Relaxed structures from a DFT study of AlMe3 adsorbed on fluorinated bixbyite In2O3(111), with 3.4 bridging F per nm²

They can include metastable forms and reference structures, such as a clean host or a free molecule. Learned potentials proposed many of the starting structures, and made any amorphous part.

A slab (AlC3F12H9In48O66), relaxed in r2SCAN+rVV10 with the first 43 atoms held:
139
Lattice="14.3236 0 0 -7.1618 12.4046 0 0 0 30" pbc="T T F"
F 4.151 0.143 5.001
F 12.12 3.526 5
F 5.206 8.733 5
F -0.077 6.39 5.285
F 1.662 9.144 5.285
F -1.592 9.274 5.285
O 3.451 6.006 5.653
O -3.689 6.41 5.653
O 0.231 12.391 5.653
O 8.844 3.03 5.839
O 5.36 3.228 5.839
O 7.274 6.145 5.839
O 10.521 0.148 5.889
O 2.026 3.216 5.889
O 8.93 9.039 5.889
In -1.907 5.341 6.19
In 3.485 8.084 6.189
In -1.586 11.382 6.19
In 3.672 1.929 6.34
In 7.034 1.99 6.258
In 10.812 2.217 6.339
In 9.079 5.097 6.258
In 5.365 5.315 6.258
In 6.994 8.256 6.339
In -0.003 8.269 6.433
In 1.715 5.209 6.535
In -3.512 8.311 6.535
In 1.789 11.287 6.535
In 0.351 2.24 6.654
In -5.401 10.977 6.654
In 5.042 11.591 6.654
O 1.878 0.639 6.799
O 12.827 1.309 6.797
O 6.772 10.455 6.797
O -0.246 4.362 7.107
O 3.502 10.012 7.106
O -3.265 10.432 7.107
O 5.278 0.785 7.202
O 11.001 4.179 7.202
O 5.2 7.438 7.201
O -1.668 7.31 7.318
O 1.661 7.307 7.317
O -0.001 10.191 7.318
O 7.316 2.237 8.329
O 5.458 4.936 8.319
O 8.72 5.201 8.327
O 10.557 1.849 8.538
O 3.481 2.341 8.526
O 7.447 8.219 8.527
O 1.921 4.876 8.714
O -3.906 8.277 8.707
O 1.97 11.648 8.704
O 0.291 2.042 8.842
O -5.562 11.136 8.83
O 5.261 11.652 8.829
In 2.061 0.872 9.144
In 12.543 1.355 9.142
In 6.876 10.184 9.14
In 5.424 1.282 9.207
In 10.492 4.046 9.209
In 5.572 7.065 9.201
In -0.008 4.164 9.345
In -3.578 10.326 9.306
In 3.573 10.338 9.306
In 7.159 4.127 9.366
In 3.825 4.216 9.446
In 8.893 6.978 9.449
In 8.759 1.199 9.468
In 1.783 6.92 9.482
In -2.061 7.376 9.486
In 0.271 10.48 9.472
O 1.895 9.035 9.774
O -1.603 9.518 9.794
O -0.307 6.246 9.864
O 5.181 9.042 9.925
O -3.258 12.372 9.918
O -1.927 3.398 9.952
O 6.878 0.035 10.13
O 10.822 5.92 10.146
O 3.784 6.41 10.099
O 5.6 3.036 10.376
O 8.885 3.32 10.38
O 6.996 6.027 10.37
O 12.643 0.94 11.28
O 1.665 0.974 11.278
O 7.158 10.479 11.281
O 3.315 4.067 11.437
O 8.986 7.506 11.443
O 9.118 0.843 11.471
O -3.895 10.223 11.493
O 3.62 10.661 11.508
O 0.213 3.977 11.605
O 1.571 6.969 11.739
O -1.925 7.597 11.822
O 0.369 10.18 11.838
In 2.122 9.076 11.965
In -1.784 9.672 11.973
In -1.694 3.006 12.09
In -0.301 6.104 12.128
In 5.356 9.404 12.096
In -3.66 12.35 12.083
In 7.164 12.395 12.137
In 3.53 6.048 12.291
In 10.576 6.389 12.306
In 0.165 12.399 12.323
In 10.831 0.171 12.445
In 1.898 2.925 12.442
In 7.255 6.295 12.45
In 8.716 9.328 12.421
In 8.953 2.955 12.457
In 5.234 3.155 12.453
O -1.781 11.611 12.744
O -2.146 4.997 12.838
O 3.807 8.13 12.756
O 7.051 2.107 12.874
O 8.937 5.064 12.863
O 5.463 5.225 12.86
O 3.665 1.834 13
O 10.892 2.249 13.009
O 6.91 8.313 13.006
F 0.065 1.83 13.289
F -5.56 11.42 13.309
F 5.495 11.505 13.311
F -4.157 8.242 13.595
F 1.95 11.903 13.641
F 2.301 4.717 13.662
H -0.12 7.767 14.182
C -0.053 6.695 14.405
H 0.993 6.394 14.46
Al -1.686 5.26 14.597
H 0.228 3.567 15.153
H -1.336 2.763 15.289
H 10.186 5.711 15.312
C -0.819 3.717 15.429
H -3.242 7.216 15.438
H -0.39 6.662 15.456
C -3.155 6.135 15.551
H -0.824 3.904 16.51
H -2.999 5.937 16.619

A slab (AlC3F12H9In48O66), relaxed in r2SCAN+rVV10 with the first 43 atoms held:
139
Lattice="14.3236 0 0 -7.1618 12.4046 0 0 0 30" pbc="T T F"
F 4.151 0.143 5.001
F 12.12 3.526 5
F 5.206 8.733 5
F -0.077 6.39 5.285
F 1.662 9.144 5.285
F -1.592 9.274 5.285
O 3.451 6.006 5.653
O -3.689 6.41 5.653
O 0.231 12.391 5.653
O 8.844 3.03 5.839
O 5.36 3.228 5.839
O 7.274 6.145 5.839
O 10.521 0.148 5.889
O 2.026 3.216 5.889
O 8.93 9.039 5.889
In -1.907 5.341 6.19
In 3.485 8.084 6.189
In -1.586 11.382 6.19
In 3.672 1.929 6.34
In 7.034 1.99 6.258
In 10.812 2.217 6.339
In 9.079 5.097 6.258
In 5.365 5.315 6.258
In 6.994 8.256 6.339
In -0.003 8.269 6.433
In 1.715 5.209 6.535
In -3.512 8.311 6.535
In 1.789 11.287 6.535
In 0.351 2.24 6.654
In -5.401 10.977 6.654
In 5.042 11.591 6.654
O 1.878 0.639 6.799
O 12.827 1.309 6.797
O 6.772 10.455 6.797
O -0.246 4.362 7.107
O 3.502 10.012 7.106
O -3.265 10.432 7.107
O 5.278 0.785 7.202
O 11.001 4.179 7.202
O 5.2 7.438 7.201
O -1.668 7.31 7.318
O 1.661 7.307 7.317
O -0.001 10.191 7.318
O 7.321 2.243 8.328
O 5.487 4.957 8.331
O 8.728 5.223 8.338
O 10.548 1.832 8.533
O 3.486 2.369 8.515
O 7.463 8.22 8.551
O 1.93 4.884 8.714
O -3.91 8.271 8.715
O 1.953 11.627 8.711
O 0.292 2.042 8.834
O -5.571 11.155 8.815
O 5.254 11.645 8.824
In 2.065 0.887 9.133
In 12.543 1.345 9.125
In 6.881 10.192 9.143
In 5.434 1.305 9.202
In 10.484 4.014 9.194
In 5.596 7.074 9.204
In -0.004 4.162 9.333
In 3.564 10.329 9.307
In -3.565 10.352 9.274
In 7.182 4.141 9.371
In 3.839 4.233 9.445
In 8.747 1.174 9.466
In 1.793 6.923 9.482
In 8.912 6.996 9.517
In -2.058 7.387 9.49
In 0.236 10.454 9.505
O -0.303 6.247 9.85
O 1.886 9.03 9.789
O -1.635 9.504 9.847
O 3.906 0.013 9.889
O -1.926 3.382 9.941
O 5.187 9.045 9.927
O 6.865 0.027 10.124
O 10.823 5.889 10.115
O 3.802 6.42 10.099
O 5.62 3.058 10.376
O 8.888 3.296 10.38
O 7.054 6.068 10.398
O 12.644 0.906 11.259
O 1.651 1 11.272
O 7.16 10.476 11.287
O 3.346 4.083 11.442
O -3.983 10.306 11.359
O 9.094 0.803 11.474
O 3.618 10.646 11.508
O 0.243 3.964 11.565
O 9.118 7.487 11.603
O 1.579 6.962 11.748
O -1.957 7.524 11.828
O 0.314 10.137 11.867
In 2.1 9.084 11.985
In -1.667 2.938 12.065
In -0.283 6.082 12.092
In 5.369 9.398 12.096
In -1.981 9.61 12.086
In -7.158 12.396 12.135
In -3.67 12.376 12.053
In 10.631 6.184 12.245
In 3.546 6.058 12.292
In 0.127 12.334 12.317
In 10.817 0.14 12.448
In 1.912 2.939 12.424
In 8.934 2.874 12.45
In 8.762 9.382 12.438
In 5.245 3.155 12.453
In 7.289 6.289 12.487
O -1.834 11.59 12.733
O -2.07 4.898 12.792
O 8.935 4.981 12.849
O 3.811 8.136 12.758
O 7.027 2.056 12.876
O 5.488 5.231 12.868
O 3.664 1.849 12.994
O 10.893 2.21 12.993
O 6.96 8.325 13.006
F 0.018 1.861 13.291
F -5.574 11.473 13.313
F 5.497 11.495 13.31
F -3.75 9.055 13.568
F 1.943 11.856 13.639
F 2.283 4.728 13.653
H -0.135 7.736 14.141
C -0.106 6.675 14.417
Al -1.746 5.32 14.546
H 0.931 6.34 14.474
H -3.74 7.186 14.575
C -3.36 6.309 15.119
H 10.127 5.622 15.278
H 12.608 2.9 15.426
H -0.071 3.531 15.38
H -0.422 6.705 15.476
C -1.111 3.798 15.587
H -3.119 6.742 16.099
H -1.166 4.018 16.659

A slab (AlC3F12H9In48O66), relaxed in r2SCAN+rVV10 with the first 43 atoms held:
139
Lattice="14.3236 0 0 -7.1618 12.4046 0 0 0 30" pbc="T T F"
F 4.151 0.143 5.001
F 12.12 3.526 5
F 5.206 8.733 5
F -0.077 6.39 5.285
F 1.662 9.144 5.285
F -1.592 9.274 5.285
O 3.451 6.006 5.653
O -3.689 6.41 5.653
O 0.231 12.391 5.653
O 8.844 3.03 5.839
O 5.36 3.228 5.839
O 7.274 6.145 5.839
O 10.521 0.148 5.889
O 2.026 3.216 5.889
O 8.93 9.039 5.889
In -1.907 5.341 6.19
In 3.485 8.084 6.189
In -1.586 11.382 6.19
In 3.672 1.929 6.34
In 7.034 1.99 6.258
In 10.812 2.217 6.339
In 9.079 5.097 6.258
In 5.365 5.315 6.258
In 6.994 8.256 6.339
In -0.003 8.269 6.433
In 1.715 5.209 6.535
In -3.512 8.311 6.535
In 1.789 11.287 6.535
In 0.351 2.24 6.654
In -5.401 10.977 6.654
In 5.042 11.591 6.654
O 1.878 0.639 6.799
O 12.827 1.309 6.797
O 6.772 10.455 6.797
O -0.246 4.362 7.107
O 3.502 10.012 7.106
O -3.265 10.432 7.107
O 5.278 0.785 7.202
O 11.001 4.179 7.202
O 5.2 7.438 7.201
O -1.668 7.31 7.318
O 1.661 7.307 7.317
O -0.001 10.191 7.318
O 7.329 2.238 8.334
O 5.454 4.939 8.325
O 8.727 5.189 8.338
O 3.471 2.355 8.53
O 7.455 8.204 8.525
O 10.549 1.836 8.561
O 1.928 4.879 8.707
O -3.909 8.284 8.707
O 1.971 11.651 8.727
O 0.288 2.021 8.834
O -5.553 11.138 8.82
O 5.264 11.651 8.835
In 2.056 0.868 9.139
In 6.888 10.176 9.134
In 5.389 1.326 9.182
In 12.539 1.342 9.168
In 10.494 4.035 9.212
In 5.571 7.063 9.206
In -0.002 4.145 9.308
In -3.577 10.335 9.305
In 3.573 10.337 9.341
In 7.161 4.121 9.364
In 8.77 1.192 9.53
In 3.817 4.235 9.461
In 1.783 6.933 9.476
In 8.904 6.972 9.46
In -2.064 7.396 9.472
In 0.284 10.479 9.47
O -0.299 6.252 9.789
O 1.887 9.026 9.811
O -1.602 9.54 9.778
O -1.921 3.387 9.928
O 5.195 9.041 9.915
O -3.265 12.384 9.93
O 6.848 0.076 10.055
O 10.846 5.916 10.129
O 3.765 6.419 10.108
O 5.592 3.049 10.387
O 8.883 3.272 10.394
O 6.999 6.02 10.378
O 7.221 10.465 11.249
O 12.636 0.945 11.337
O 1.647 0.984 11.274
O 0.251 3.945 11.513
O 3.318 4.093 11.464
O 9.035 7.466 11.458
O -3.882 10.204 11.493
O 3.629 10.666 11.525
O 9.049 0.757 11.63
O 1.497 6.979 11.809
O -1.867 7.641 11.812
O 0.362 10.316 11.785
In -0.34 6.056 11.98
In 2.09 9.094 12.035
In -1.762 9.697 11.962
In -1.701 3.095 12.091
In 5.385 9.407 12.082
In -7.145 12.387 12.139
In -3.724 12.352 12.09
In 7.103 0.111 12.164
In 3.503 6.072 12.316
In 10.65 6.346 12.324
In 1.881 2.938 12.447
In 8.753 9.29 12.419
In 10.905 0.206 12.537
In 8.931 2.976 12.481
In 5.187 3.204 12.46
In 7.273 6.293 12.458
O 3.837 8.121 12.707
O -2.004 5.089 12.766
O -1.854 11.632 12.764
O 6.998 2.149 12.884
O 10.877 2.353 12.946
O 8.946 5.062 12.882
O 5.456 5.254 12.883
O 3.643 1.848 13.001
O 6.942 8.311 13.003
F 0.062 1.887 13.317
F -5.503 11.433 13.3
F 5.72 11.351 13.323
F 2.169 4.759 13.64
F -4.123 8.143 13.63
H 1.877 11.71 14.146
F 1.462 9.173 14.178
C 2.927 11.755 14.442
H 3.473 10.812 14.465
H -0.571 11.376 15.102
H 3.105 12.395 15.301
Al 1.663 10.161 15.606
C -0.013 11.074 15.996
H 3.757 8.915 16.377
H -0.688 10.429 16.568
H 0.137 11.975 16.597
C 2.885 9.349 16.874
H 2.399 8.54 17.427
H 3.252 10.063 17.615

A slab (AlC3F12H9In48O66), relaxed in r2SCAN+rVV10 with the first 43 atoms held:
139
Lattice="14.3236 0 0 -7.1618 12.4046 0 0 0 30" pbc="T T F"
F 4.151 0.143 5.001
F 12.12 3.526 5
F 5.206 8.733 5
F -0.077 6.39 5.285
F 1.662 9.144 5.285
F -1.592 9.274 5.285
O 3.451 6.006 5.653
O -3.689 6.41 5.653
O 0.231 12.391 5.653
O 8.844 3.03 5.839
O 5.36 3.228 5.839
O 7.274 6.145 5.839
O 10.521 0.148 5.889
O 2.026 3.216 5.889
O 8.93 9.039 5.889
In -1.907 5.341 6.19
In 3.485 8.084 6.189
In -1.586 11.382 6.19
In 3.672 1.929 6.34
In 7.034 1.99 6.258
In 10.812 2.217 6.339
In 9.079 5.097 6.258
In 5.365 5.315 6.258
In 6.994 8.256 6.339
In -0.003 8.269 6.433
In 1.715 5.209 6.535
In -3.512 8.311 6.535
In 1.789 11.287 6.535
In 0.351 2.24 6.654
In -5.401 10.977 6.654
In 5.042 11.591 6.654
O 1.878 0.639 6.799
O 12.827 1.309 6.797
O 6.772 10.455 6.797
O -0.246 4.362 7.107
O 3.502 10.012 7.106
O -3.265 10.432 7.107
O 5.278 0.785 7.202
O 11.001 4.179 7.202
O 5.2 7.438 7.201
O -1.668 7.31 7.318
O 1.661 7.307 7.317
O -0.001 10.191 7.318
O 7.281 2.265 8.357
O 5.454 4.969 8.368
O 8.742 5.253 8.366
O 10.52 1.843 8.534
O 3.482 2.359 8.574
O 7.478 8.22 8.581
O 1.929 4.899 8.742
O -3.887 8.266 8.745
O 1.941 11.637 8.713
O 0.281 2.012 8.821
O -5.542 11.119 8.842
O 5.247 11.654 8.828
In 2.056 0.861 9.132
In 12.524 1.353 9.119
In 6.871 10.204 9.115
In 5.404 1.307 9.216
In 10.457 4.026 9.185
In 5.617 7.088 9.197
In -0.028 4.137 9.265
In -3.562 10.314 9.331
In 3.561 10.343 9.294
In 7.155 4.164 9.386
In -2.03 7.31 9.391
In 8.73 1.191 9.455
In 3.806 4.231 9.537
In 1.784 6.947 9.472
In 0.241 10.47 9.477
In 8.926 7.013 9.58
O 1.866 9.041 9.829
O -1.966 3.406 9.906
O 5.177 9.057 9.93
O -3.255 12.356 9.941
O -0.286 6.255 9.965
O -1.591 9.361 9.992
O 6.842 0.021 10.141
O 3.803 6.458 10.099
O 10.871 5.92 10.181
O 5.549 3.086 10.43
O 8.865 3.351 10.405
O 7.075 6.098 10.444
O 1.667 0.982 11.28
O 12.61 0.952 11.271
O 7.157 10.533 11.261
O 0.26 3.73 11.371
O 9.092 0.862 11.472
O 3.602 10.711 11.491
O 3.268 4.22 11.628
O -3.865 10.218 11.555
O 9.252 7.47 11.732
O 1.618 6.994 11.864
O 0.352 10.24 11.924
In -1.715 3.021 12.045
In 2.121 9.16 12
In -0.026 0.047 12.136
In 3.47 0 12.107
In 0.058 5.693 12.135
In 5.358 9.486 12.076
In -1.769 9.849 12.093
In 3.686 6.224 12.234
In 7.311 0.045 12.348
In 10.603 5.952 12.312
In 10.828 0.207 12.445
In 8.67 9.409 12.378
In 1.865 2.876 12.457
In 8.905 2.884 12.466
In 5.219 3.194 12.517
In 7.293 6.31 12.533
O -1.863 5.119 12.698
O 3.824 8.244 12.808
O -1.81 11.778 12.815
O 7.006 2.118 12.923
O 8.882 4.952 12.945
O 5.49 5.277 12.932
O 6.917 8.339 12.929
O 10.883 2.303 12.994
O 3.632 1.893 13.052
F -0.013 1.877 13.331
F -5.588 11.518 13.293
F 5.492 11.511 13.313
H 0.084 7.883 13.529
F 1.281 4.646 13.633
O -1.945 8.377 13.658
F 1.974 11.961 13.669
F -4.566 9.101 14.22
C -0.69 8.033 14.286
H -0.809 7.108 14.858
H 9.716 6.093 14.994
Al -3.228 8.354 15.043
H -0.358 8.832 14.953
H -2.887 5.727 15.075
C -3.647 6.459 15.371
H -2.217 10.476 16.068
H 10.6 6.361 16.462
C -2.608 9.532 16.461
H -1.829 9.095 17.093
H -3.436 9.793 17.127

A slab (AlC3F12H9In48O66), relaxed in r2SCAN+rVV10 with the first 43 atoms held:
139
Lattice="14.3236 0 0 -7.1618 12.4046 0 0 0 30" pbc="T T F"
F 4.151 0.143 5.001
F 12.12 3.526 5
F 5.206 8.733 5
F -0.077 6.39 5.285
F 1.662 9.144 5.285
F -1.592 9.274 5.285
O 3.451 6.006 5.653
O -3.689 6.41 5.653
O 0.231 12.391 5.653
O 8.844 3.03 5.839
O 5.36 3.228 5.839
O 7.274 6.145 5.839
O 10.521 0.148 5.889
O 2.026 3.216 5.889
O 8.93 9.039 5.889
In -1.907 5.341 6.19
In 3.485 8.084 6.189
In -1.586 11.382 6.19
In 3.672 1.929 6.34
In 7.034 1.99 6.258
In 10.812 2.217 6.339
In 9.079 5.097 6.258
In 5.365 5.315 6.258
In 6.994 8.256 6.339
In -0.003 8.269 6.433
In 1.715 5.209 6.535
In -3.512 8.311 6.535
In 1.789 11.287 6.535
In 0.351 2.24 6.654
In -5.401 10.977 6.654
In 5.042 11.591 6.654
O 1.878 0.639 6.799
O 12.827 1.309 6.797
O 6.772 10.455 6.797
O -0.246 4.362 7.107
O 3.502 10.012 7.106
O -3.265 10.432 7.107
O 5.278 0.785 7.202
O 11.001 4.179 7.202
O 5.2 7.438 7.201
O -1.668 7.31 7.318
O 1.661 7.307 7.317
O -0.001 10.191 7.318
O 7.319 2.242 8.342
O 5.462 4.961 8.349
O 8.731 5.226 8.348
O 10.535 1.849 8.543
O 3.488 2.339 8.557
O 7.457 8.217 8.583
O 1.945 4.882 8.714
O -3.915 8.284 8.75
O 1.964 11.64 8.728
O 0.282 2.018 8.852
O -5.564 11.135 8.856
O 5.247 11.652 8.852
In 12.525 1.356 9.113
In 6.864 10.197 9.127
In 2.054 0.87 9.151
In 5.432 1.294 9.207
In 10.48 4.028 9.182
In 5.581 7.059 9.21
In 0.007 4.153 9.289
In -3.582 10.336 9.315
In 3.557 10.312 9.294
In 7.166 4.142 9.358
In -2.051 7.393 9.445
In 8.757 1.19 9.481
In 3.83 4.218 9.473
In 1.796 6.921 9.467
In 8.907 6.987 9.534
In 0.258 10.48 9.47
O -0.306 6.26 9.828
O 1.871 9.019 9.811
O -1.929 3.402 9.924
O 5.178 9.038 9.924
O -1.62 9.51 9.852
O -3.251 12.372 9.94
O 10.859 5.905 10.11
O 6.898 0.05 10.166
O 3.78 6.427 10.153
O 5.624 3.044 10.403
O 8.885 3.339 10.4
O 7.058 6.055 10.419
O 1.632 0.951 11.33
O 12.511 0.999 11.319
O 7.103 10.534 11.335
O 9.159 0.917 11.531
O 0.293 3.935 11.489
O 3.349 4.072 11.483
O 3.601 10.614 11.524
O -3.958 10.252 11.587
O 9.168 7.427 11.661
O 1.5 6.946 11.842
O 0.367 10.208 11.878
In -1.624 3.037 12.032
In -0.333 6.024 12.005
O -1.927 7.576 11.995
In 2.074 9.045 11.998
In -1.773 9.661 12.017
In 14.229 0.066 12.132
In 5.3 9.333 12.072
In -3.623 12.388 12.077
In 10.703 6.1 12.229
In 3.504 6.037 12.345
In 8.616 9.313 12.298
In 0.151 12.385 12.348
In 1.904 2.928 12.448
In 8.829 2.926 12.445
In 10.81 0.082 12.462
In 5.214 3.153 12.477
In 7.274 6.222 12.511
O -1.974 4.936 12.811
O 3.759 8.107 12.806
O -1.792 11.605 12.774
O 6.996 2.055 12.935
O 8.978 4.972 12.946
O 5.464 5.21 12.924
O 6.877 8.257 12.916
O 3.644 1.839 13.045
O 10.873 2.243 13.25
F -0.068 1.93 13.332
F 5.45 11.636 13.395
F -5.734 11.687 13.603
F 2.146 4.73 13.661
F 1.967 11.952 13.708
F -4.936 9.392 14.331
C 11.04 2.493 14.672
H 10.984 3.565 14.861
H 12.014 2.12 14.997
H -2.899 11.717 15.129
H 10.255 1.974 15.226
Al -5.339 10.89 15.205
H 6.597 10.052 15.575
C -3.718 11.735 15.855
H 3.273 0.382 16.107
C 7.298 10.672 16.142
H 6.804 11.633 16.316
H -3.35 11.25 16.764
H 7.424 10.201 17.12

The free adsorbate (AlC3H9), relaxed in r2SCAN+rVV10:
13
AlC3H9
Al 0 0.001 -0.003
C 0.482 -1.879 0.214
H 1.279 -2.001 0.955
H 0.883 -2.29 -0.718
H -0.35 -2.516 0.52
C -1.85 0.567 0.26
H -2.191 0.333 1.274
H -2.527 0.025 -0.409
H -2.015 1.634 0.098
C 1.368 1.312 -0.478
H 1.491 2.052 0.321
H 2.35 0.877 -0.669
H 1.081 1.885 -1.365
